Relaxed structures from a DFT study of SiFI3 adsorbed on Si-terminated TaSi2(10-12)

They can include metastable forms and reference structures, such as a clean host or a free molecule. Learned potentials proposed many of the starting structures, and made any amorphous part.

A slab (FI3Si61Ta27), relaxed in rev-vdW-DF2 with the first 45 atoms held:
92
Lattice="14.3049 0 0 -4.6427 10.6756 0 0 0 25" pbc="T T F"
Si 10.787 1.638 6
Si 6.519 2.264 6.038
Si -0.298 5.197 6
Si 9.74 5.822 6.038
Si 2.923 8.755 6
Si -1.344 9.381 6.038
Si 13.721 0.529 6.488
Si 2.636 4.087 6.488
Si 5.857 7.646 6.488
Ta 8.317 0.564 6.88
Si 4.068 1.101 6.86
Ta 11.538 4.123 6.88
Si 7.289 4.66 6.86
Ta 0.454 7.681 6.88
Si 10.509 8.218 6.86
Ta 0.257 3.004 7.31
Ta 3.478 6.563 7.31
Ta 6.698 10.121 7.31
Ta 1.67 0.107 7.74
Ta 4.891 3.665 7.74
Ta 8.112 7.224 7.74
Si 9.069 3.049 7.759
Si -2.015 6.607 7.759
Si 1.205 10.166 7.759
Si 12.182 1.921 8.132
Si 1.098 5.48 8.132
Si 4.319 9.038 8.132
Si 6.761 2.045 8.581
Si 2.493 2.671 8.62
Si 9.981 5.604 8.581
Si 5.714 6.229 8.62
Si -1.103 9.162 8.581
Si 8.935 9.788 8.62
Si 9.695 0.936 9.069
Si -1.389 4.494 9.069
Si 1.831 8.053 9.069
Si 0.042 1.508 9.442
Si 3.263 5.067 9.442
Si 6.483 8.625 9.442
Ta 4.291 0.971 9.461
Ta 7.512 4.53 9.461
Ta 10.733 8.088 9.461
Ta 10.536 3.411 9.891
Ta -0.548 6.97 9.891
Ta 2.672 10.528 9.891
Ta 11.945 0.515 10.297
Si 5.043 3.44 10.315
Ta 0.867 4.072 10.3
Si 8.265 6.997 10.31
Ta 4.085 7.63 10.301
Si -2.805 10.563 10.331
Si 8.181 2.323 10.695
Si 11.4 5.886 10.697
Si 0.307 9.447 10.704
Si 12.772 3.088 11.176
Si 1.688 6.645 11.175
Si 9.132 9.559 11.209
Si 4.916 10.2 11.17
Si 2.688 2.446 11.284
Si 5.923 6.016 11.261
Si 5.647 1.34 11.725
Si 8.878 4.916 11.709
Si -2.226 8.487 11.738
Ta 0.265 1.403 12.009
Ta 3.503 4.979 12.018
Ta 6.729 8.525 12.02
Si 10.406 1.92 12.202
Si -0.685 5.479 12.201
Si 2.553 9.027 12.195
Ta 6.561 3.787 12.382
Ta 9.763 7.342 12.383
Ta 3.315 0.229 12.463
Ta 7.918 0.91 12.838
Ta 11.136 4.47 12.841
Ta 0.048 8.024 12.838
Si 12.226 0.252 12.937
Si 1.101 3.806 12.947
Si 4.352 7.38 12.945
Si 4.223 2.743 13.203
Si 7.387 6.226 13.237
Si -3.836 9.783 13.227
Si 12.74 2.616 13.581
Si 8.877 3.311 13.618
Si 1.656 6.172 13.577
Si -2.209 6.857 13.617
Si 4.912 9.761 13.572
Si 1.053 10.384 13.612
I 2.91 0.994 15.544
I 13.281 0.212 16.686
Si -3.295 10.422 17.16
I -2.847 8.019 17.293
F 1.672 0.392 18.593

A slab (FI3Si61Ta27), relaxed in rev-vdW-DF2 with the first 45 atoms held:
92
Lattice="14.3049 0 0 -4.6427 10.6756 0 0 0 25" pbc="T T F"
Si 10.787 1.638 6
Si 6.519 2.264 6.038
Si -0.298 5.197 6
Si 9.74 5.822 6.038
Si 2.923 8.755 6
Si -1.344 9.381 6.038
Si 13.721 0.529 6.488
Si 2.636 4.087 6.488
Si 5.857 7.646 6.488
Ta 8.317 0.564 6.88
Si 4.068 1.101 6.86
Ta 11.538 4.123 6.88
Si 7.289 4.66 6.86
Ta 0.454 7.681 6.88
Si 10.509 8.218 6.86
Ta 0.257 3.004 7.31
Ta 3.478 6.563 7.31
Ta 6.698 10.121 7.31
Ta 1.67 0.107 7.74
Ta 4.891 3.665 7.74
Ta 8.112 7.224 7.74
Si 9.069 3.049 7.759
Si -2.015 6.607 7.759
Si 1.205 10.166 7.759
Si 12.182 1.921 8.132
Si 1.098 5.48 8.132
Si 4.319 9.038 8.132
Si 6.761 2.045 8.581
Si 2.493 2.671 8.62
Si 9.981 5.604 8.581
Si 5.714 6.229 8.62
Si -1.103 9.162 8.581
Si 8.935 9.788 8.62
Si 9.695 0.936 9.069
Si -1.389 4.494 9.069
Si 1.831 8.053 9.069
Si 0.042 1.508 9.442
Si 3.263 5.067 9.442
Si 6.483 8.625 9.442
Ta 4.291 0.971 9.461
Ta 7.512 4.53 9.461
Ta 10.733 8.088 9.461
Ta 10.536 3.411 9.891
Ta -0.548 6.97 9.891
Ta 2.672 10.528 9.891
Ta 11.947 0.519 10.307
Si 5.047 3.443 10.311
Ta 0.865 4.073 10.303
Si 8.267 7.015 10.306
Ta 4.086 7.635 10.303
Si -2.818 10.56 10.309
Si 8.18 2.317 10.733
Si 11.401 5.887 10.692
Si 0.316 9.446 10.695
Si 12.777 3.081 11.173
Si 5.929 6.024 11.248
Si 1.698 6.643 11.173
Si 4.91 10.213 11.169
Si 2.709 2.463 11.251
Si 9.15 9.585 11.256
Si 5.677 1.364 11.716
Si 8.887 4.948 11.664
Si -2.215 8.482 11.717
Ta 0.292 1.413 12.025
Ta 3.514 4.968 12.023
Ta 6.738 8.528 12.013
Si 10.4 1.934 12.245
Si -0.678 5.481 12.202
Si 2.546 9.03 12.206
Ta 3.329 0.236 12.376
Ta 6.544 3.81 12.393
Ta 9.766 7.359 12.382
Ta 11.142 4.485 12.839
Ta 0.048 8.02 12.83
Si 12.215 0.268 12.948
Ta 7.937 0.909 12.939
Si 1.142 3.797 12.946
Si 4.361 7.347 12.948
Si 4.167 2.668 13.235
Si 7.373 6.239 13.235
Si -3.716 9.787 13.245
Si 4.934 9.699 13.539
Si 12.767 2.651 13.577
Si 8.862 3.447 13.58
Si 1.629 6.146 13.568
Si -2.219 6.871 13.617
Si 0.967 10.406 13.572
I 8.095 1.534 15.957
I 2.368 8.342 16.483
I 6.27 9.393 16.8
Si 3.945 10.063 17.206
F 3.78 10.411 18.762

A slab (FI3Si61Ta27), relaxed in rev-vdW-DF2 with the first 45 atoms held:
92
Lattice="14.3049 0 0 -4.6427 10.6756 0 0 0 25" pbc="T T F"
Si 10.787 1.638 6
Si 6.519 2.264 6.038
Si -0.298 5.197 6
Si 9.74 5.822 6.038
Si 2.923 8.755 6
Si -1.344 9.381 6.038
Si 13.721 0.529 6.488
Si 2.636 4.087 6.488
Si 5.857 7.646 6.488
Ta 8.317 0.564 6.88
Si 4.068 1.101 6.86
Ta 11.538 4.123 6.88
Si 7.289 4.66 6.86
Ta 0.454 7.681 6.88
Si 10.509 8.218 6.86
Ta 0.257 3.004 7.31
Ta 3.478 6.563 7.31
Ta 6.698 10.121 7.31
Ta 1.67 0.107 7.74
Ta 4.891 3.665 7.74
Ta 8.112 7.224 7.74
Si 9.069 3.049 7.759
Si -2.015 6.607 7.759
Si 1.205 10.166 7.759
Si 12.182 1.921 8.132
Si 1.098 5.48 8.132
Si 4.319 9.038 8.132
Si 6.761 2.045 8.581
Si 2.493 2.671 8.62
Si 9.981 5.604 8.581
Si 5.714 6.229 8.62
Si -1.103 9.162 8.581
Si 8.935 9.788 8.62
Si 9.695 0.936 9.069
Si -1.389 4.494 9.069
Si 1.831 8.053 9.069
Si 0.042 1.508 9.442
Si 3.263 5.067 9.442
Si 6.483 8.625 9.442
Ta 4.291 0.971 9.461
Ta 7.512 4.53 9.461
Ta 10.733 8.088 9.461
Ta 10.536 3.411 9.891
Ta -0.548 6.97 9.891
Ta 2.672 10.528 9.891
Ta 11.949 0.514 10.303
Si 5.05 3.44 10.312
Ta 0.862 4.073 10.298
Si 8.267 7 10.313
Ta 4.086 7.632 10.297
Si -2.818 10.557 10.314
Si 8.178 2.327 10.699
Si 11.4 5.884 10.698
Si 0.316 9.442 10.698
Si 2.697 2.454 11.243
Si 12.777 3.084 11.175
Si 1.693 6.641 11.173
Si 4.913 10.2 11.176
Si 5.921 6.017 11.258
Si 9.143 9.576 11.262
Si 5.645 1.362 11.723
Si 8.867 4.92 11.716
Si -2.213 8.477 11.715
Ta 0.287 1.411 12.023
Ta 3.506 4.967 12.019
Ta 6.727 8.525 12.024
Si 10.405 1.924 12.208
Si -0.68 5.483 12.209
Si 2.539 9.042 12.209
Ta 3.324 0.23 12.39
Ta 6.543 3.79 12.39
Ta 9.766 7.347 12.389
Ta 7.914 0.912 12.84
Ta 11.134 4.473 12.84
Ta 0.052 8.03 12.842
Si 12.211 0.262 12.945
Si 1.132 3.826 12.935
Si 4.343 7.373 12.937
Si 4.115 2.676 13.233
Si 7.371 6.229 13.243
Si -3.706 9.786 13.242
Si 12.764 2.643 13.577
Si 8.871 3.308 13.615
Si 1.693 6.205 13.58
Si -2.215 6.872 13.621
Si 4.888 9.744 13.578
Si 1.005 10.427 13.625
I 6.111 3.014 16.552
I 2.172 3.854 16.695
I 4.867 6.855 16.658
Si 4.412 4.563 17.383
F 4.452 4.549 18.982

A slab (FI3Si61Ta27), relaxed in rev-vdW-DF2 with the first 45 atoms held:
92
Lattice="14.3049 0 0 -4.6427 10.6756 0 0 0 25" pbc="T T F"
Si 10.787 1.638 6
Si 6.519 2.264 6.038
Si -0.298 5.197 6
Si 9.74 5.822 6.038
Si 2.923 8.755 6
Si -1.344 9.381 6.038
Si 13.721 0.529 6.488
Si 2.636 4.087 6.488
Si 5.857 7.646 6.488
Ta 8.317 0.564 6.88
Si 4.068 1.101 6.86
Ta 11.538 4.123 6.88
Si 7.289 4.66 6.86
Ta 0.454 7.681 6.88
Si 10.509 8.218 6.86
Ta 0.257 3.004 7.31
Ta 3.478 6.563 7.31
Ta 6.698 10.121 7.31
Ta 1.67 0.107 7.74
Ta 4.891 3.665 7.74
Ta 8.112 7.224 7.74
Si 9.069 3.049 7.759
Si -2.015 6.607 7.759
Si 1.205 10.166 7.759
Si 12.182 1.921 8.132
Si 1.098 5.48 8.132
Si 4.319 9.038 8.132
Si 6.761 2.045 8.581
Si 2.493 2.671 8.62
Si 9.981 5.604 8.581
Si 5.714 6.229 8.62
Si -1.103 9.162 8.581
Si 8.935 9.788 8.62
Si 9.695 0.936 9.069
Si -1.389 4.494 9.069
Si 1.831 8.053 9.069
Si 0.042 1.508 9.442
Si 3.263 5.067 9.442
Si 6.483 8.625 9.442
Ta 4.291 0.971 9.461
Ta 7.512 4.53 9.461
Ta 10.733 8.088 9.461
Ta 10.536 3.411 9.891
Ta -0.548 6.97 9.891
Ta 2.672 10.528 9.891
Ta 11.948 0.514 10.299
Si 5.047 3.442 10.313
Ta 0.866 4.074 10.299
Si 8.268 7.001 10.313
Ta 4.086 7.632 10.302
Si -2.818 10.559 10.313
Si 8.18 2.325 10.697
Si 11.398 5.885 10.697
Si 0.315 9.441 10.696
Si 12.777 3.082 11.166
Si 1.694 6.64 11.17
Si 4.914 10.201 11.175
Si 2.696 2.46 11.268
Si 5.921 6.017 11.26
Si 9.144 9.576 11.26
Si 5.654 1.357 11.71
Si 8.871 4.919 11.714
Si -2.216 8.478 11.717
Ta 0.284 1.411 12.02
Ta 3.507 4.969 12.025
Ta 6.729 8.528 12.022
Si 10.402 1.924 12.208
Si -0.682 5.484 12.213
Si 2.54 9.044 12.211
Ta 3.328 0.228 12.383
Ta 6.548 3.788 12.387
Ta 9.765 7.348 12.39
Ta 7.915 0.915 12.842
Ta 11.136 4.472 12.834
Ta 0.051 8.033 12.838
Si 12.212 0.265 12.936
Si 1.117 3.825 12.943
Si 4.349 7.383 12.944
Si 4.176 2.67 13.233
Si 7.377 6.227 13.239
Si -3.71 9.792 13.245
Si 12.766 2.645 13.57
Si 8.87 3.314 13.623
Si 1.691 6.215 13.572
Si -2.22 6.875 13.623
Si 4.899 9.759 13.579
Si 1.002 10.431 13.623
I 2.346 2.139 16.354
I -0.299 5.138 16.73
I 12.755 1.297 16.899
Si 0.268 2.864 17.427
F 0.451 2.848 19.017

A slab (FI3Si61Ta27), relaxed in rev-vdW-DF2 with the first 45 atoms held:
92
Lattice="14.3049 0 0 -4.6427 10.6756 0 0 0 25" pbc="T T F"
Si 10.787 1.638 6
Si 6.519 2.264 6.038
Si -0.298 5.197 6
Si 9.74 5.822 6.038
Si 2.923 8.755 6
Si -1.344 9.381 6.038
Si 13.721 0.529 6.488
Si 2.636 4.087 6.488
Si 5.857 7.646 6.488
Ta 8.317 0.564 6.88
Si 4.068 1.101 6.86
Ta 11.538 4.123 6.88
Si 7.289 4.66 6.86
Ta 0.454 7.681 6.88
Si 10.509 8.218 6.86
Ta 0.257 3.004 7.31
Ta 3.478 6.563 7.31
Ta 6.698 10.121 7.31
Ta 1.67 0.107 7.74
Ta 4.891 3.665 7.74
Ta 8.112 7.224 7.74
Si 9.069 3.049 7.759
Si -2.015 6.607 7.759
Si 1.205 10.166 7.759
Si 12.182 1.921 8.132
Si 1.098 5.48 8.132
Si 4.319 9.038 8.132
Si 6.761 2.045 8.581
Si 2.493 2.671 8.62
Si 9.981 5.604 8.581
Si 5.714 6.229 8.62
Si -1.103 9.162 8.581
Si 8.935 9.788 8.62
Si 9.695 0.936 9.069
Si -1.389 4.494 9.069
Si 1.831 8.053 9.069
Si 0.042 1.508 9.442
Si 3.263 5.067 9.442
Si 6.483 8.625 9.442
Ta 4.291 0.971 9.461
Ta 7.512 4.53 9.461
Ta 10.733 8.088 9.461
Ta 10.536 3.411 9.891
Ta -0.548 6.97 9.891
Ta 2.672 10.528 9.891
Ta 11.949 0.518 10.304
Si 5.042 3.442 10.305
Ta 0.862 4.076 10.298
Si 8.269 7.004 10.307
Ta 4.086 7.634 10.302
Si -2.815 10.569 10.307
Si 8.178 2.323 10.695
Si 11.402 5.883 10.728
Si 0.316 9.444 10.692
Si 12.773 3.092 11.168
Si 5.924 6.025 11.248
Si 1.695 6.639 11.167
Si 4.917 10.199 11.174
Si 2.706 2.465 11.255
Si 9.146 9.585 11.254
Si 5.646 1.364 11.718
Si 8.892 4.926 11.719
Si -2.204 8.498 11.681
Ta 0.293 1.411 12.016
Ta 3.512 4.972 12.027
Ta 6.735 8.53 12.023
Si 10.419 1.919 12.216
Si -0.674 5.483 12.231
Si 2.542 9.036 12.206
Ta 3.326 0.239 12.383
Ta 6.537 3.799 12.368
Ta 9.767 7.367 12.38
Ta 7.91 0.896 12.835
Ta 0.051 8.035 12.834
Si 1.143 3.825 12.929
Ta 11.154 4.477 12.932
Si 4.359 7.376 12.946
Si 12.222 0.242 12.952
Si 4.147 2.669 13.245
Si 7.374 6.236 13.229
Si -3.703 9.789 13.236
Si 12.814 2.614 13.545
Si 8.795 3.257 13.553
Si 1.694 6.224 13.571
Si -2.22 6.953 13.588
Si 4.883 9.739 13.577
Si 0.999 10.425 13.617
I 10.571 4.541 15.891
I 0.258 4.052 16.685
Si -1.768 5.256 17.381
I -1.425 7.676 17.462
F 12.143 4.758 18.855
